Relaxed surfaces of CdMgAs4 (F222)

Miller indices refer to the conventional cell with roughly a = 11.3 Å, b = 11.3 Å, c = 23.3 Å. A slab's termination, or an adsorbate's site, needn't be the most stable one. Unless it was free, the lattice is the bulk crystal's, which may come from another functional.

A (135) slab (80 As, 20 Cd and 20 Mg atoms), relaxed in r2SCAN with the first 60 atoms held:
120
Lattice="17.1805 0 0 -7.8589 15.2936 0 0 0 24.362" pbc="T T F"
Cd 0 0 10.045
Cd 0.289 6.12 10.041
Cd 9.033 9.174 10.049
Mg 0.563 12.248 10.025
Mg 8.759 3.045 10.065
As 15.848 2.354 10.206
As -1.034 8.477 10.196
As 7.737 11.552 10.239
As 7.459 5.392 10.258
As -0.746 14.576 10.263
As 11.162 6.346 10.548
As 10.804 0.247 10.56
As 2.383 3.255 10.569
As 2.664 9.426 10.555
As -5.73 12.441 10.598
As 11.219 3.898 10.701
Mg 13.887 4.111 10.749
As 2.762 6.992 10.744
As 3.021 13.099 10.71
Cd 5.718 13.298 10.733
As 2.483 0.821 10.756
Mg 5.161 1.046 10.758
Cd 5.471 7.153 10.774
As 11.509 10 10.769
Mg -2.995 10.225 10.754
As 0.449 9.969 11.448
As 8.603 0.788 11.502
As 0.176 3.809 11.463
As 8.96 6.883 11.49
As 9.244 13.007 11.497
Cd 11.884 1.141 12.876
Cd 3.448 4.194 12.883
Mg 12.158 7.269 12.86
Cd 3.736 10.314 12.88
Mg -4.686 13.359 12.9
As 10.561 3.498 13.031
As 2.403 12.668 13.041
As 1.874 0.413 13.093
As 2.151 6.572 13.074
As 10.849 9.597 13.098
As 5.576 1.367 13.383
As 14.259 4.447 13.39
As 5.865 7.462 13.432
As -2.641 10.562 13.395
As 6.12 13.57 13.404
As -2.565 8.12 13.545
As -2.225 14.212 13.536
As 14.357 2.012 13.579
Cd -0.114 2.173 13.609
As 5.923 5.021 13.603
Mg 8.6 5.246 13.589
Cd 0.133 8.319 13.568
As 6.219 11.135 13.591
Mg 8.898 11.36 13.593
Mg 0.443 14.425 13.584
As 3.374 1.904 14.325
As 12.044 4.99 14.283
As 3.658 8.028 14.332
As -4.841 11.102 14.337
As 3.912 14.124 14.297
As 4.157 1.355 6.911
As 4.339 7.435 6.943
As 4.646 13.574 6.945
As -4.062 10.492 7.035
As 12.761 4.304 7.289
Mg 14.014 2.087 7.746
As 7.775 2.202 7.726
As -0.673 5.283 7.678
As 8.017 8.306 7.71
As -0.39 11.421 7.678
As 8.337 14.429 7.692
Cd 5.208 5.153 7.804
Mg -2.915 8.276 7.755
Cd 5.482 11.272 7.811
Cd -2.872 14.338 7.785
Cd 1.89 2.055 7.926
As -0.634 2.867 7.881
As 8.01 5.891 7.893
As -0.35 8.998 7.865
As 8.322 12.017 7.891
As -0.1 15.077 7.916
Cd 10.883 11.361 7.996
Mg 2.178 8.222 8.123
Mg 2.481 14.433 8.109
Mg 10.577 5.382 8.152
As 5.727 8.709 8.524
As 6.046 14.851 8.513
As 5.502 2.623 8.56
As -2.925 5.73 8.596
As -2.65 11.81 8.57
Mg 6.533 2.301 15.683
Mg 6.821 8.386 15.743
Cd -1.935 5.295 15.776
Mg 3.05 5.976 15.82
Cd -1.65 11.406 15.776
Cd 7.167 14.494 15.75
As -3.183 7.697 15.925
Mg 11.793 9.098 15.856
As -2.848 13.825 15.936
Mg -5.071 15.199 15.872
As 13.775 1.618 15.962
Cd 11.519 2.934 15.965
As 8.938 3.454 16.001
As 5.28 4.627 16.005
As 0.483 6.472 16.016
As 9.219 9.491 16.044
As 5.596 10.746 15.991
Cd 3.352 12.069 15.981
As 0.783 12.598 15.997
As 0.255 0.254 16.248
As 0.226 2.583 16.477
As 0.445 8.657 16.745
As 8.904 5.605 16.845
As 9.196 11.676 16.793
As 0.778 14.768 16.783
As 6.383 0.098 17.158
As 6.645 6.2 17.227
As -1.833 9.212 17.246
As 15.18 3.117 17.253
As 6.945 12.304 17.252

A (111) slab (40 As, 10 Cd and 10 Mg atoms), relaxed in r2SCAN with the first 24 atoms held:
60
Lattice="8.0018 0 0 -3.9908 12.3025 0 0 0 29.0528" pbc="T T F"
As 0.489 7.764 11.749
As 6.01 1.526 12.203
Mg 4.001 3.308 12.317
As 3.534 9.976 12.484
Mg 0 4.432 12.703
As 2.023 6.186 12.835
As 0.507 12.215 13.245
As 5.979 5.896 13.678
Mg 4.001 7.693 13.825
As -0.485 2.144 14.033
Cd 0 8.795 14.204
As 2.02 10.607 14.296
As 4.442 4.317 14.757
As -2.02 10.281 15.246
Cd 4.001 12.133 15.352
As -0.489 6.472 15.505
Cd 3.991 0.905 15.721
As 5.978 2.74 15.84
As 4.468 8.669 16.286
As 2.003 2.425 16.756
Mg -0.01 4.2 16.854
As -0.507 10.902 17.063
Mg 3.991 5.269 17.222
As -2.009 7.061 17.331
As 1.91 0.609 7.477
As 5.508 6.96 7.651
As -0.803 8.649 7.735
Cd 0.317 2.655 7.812
As -1.518 4.777 7.985
As -3.617 11.349 8.56
Cd 4.323 3.542 8.662
As 2.124 5.077 9.192
As 3.404 1.187 9.341
Mg -0.015 6.67 9.336
As -2.024 9.775 9.561
Mg 4.098 7.936 9.831
As 0.581 3.514 10.323
As 2 9.354 10.669
Cd 0.024 11.192 10.7
Cd 7.97 0.003 11.024
As 3.613 5.642 11.056
As 2.04 1.814 11.289
As 0.468 0.901 17.862
As 1.963 6.758 18.416
As 3.666 2.954 18.562
Cd -0.14 8.543 18.587
Cd 4.062 9.703 18.838
As -2.006 11.578 18.882
As 0.639 4.825 19.299
As 1.953 11.147 19.724
Mg 4.054 0.682 19.866
As 3.466 7.438 20.198
Mg -0.157 2.003 20.341
As 2.233 3.43 20.509
Mg 4.449 5.044 20.502
As 0.402 9.661 20.901
As -1.038 4.556 21.133
As 6.105 0.512 21.479
Cd 0.43 6.422 22.021
As 2.086 8.338 22.066
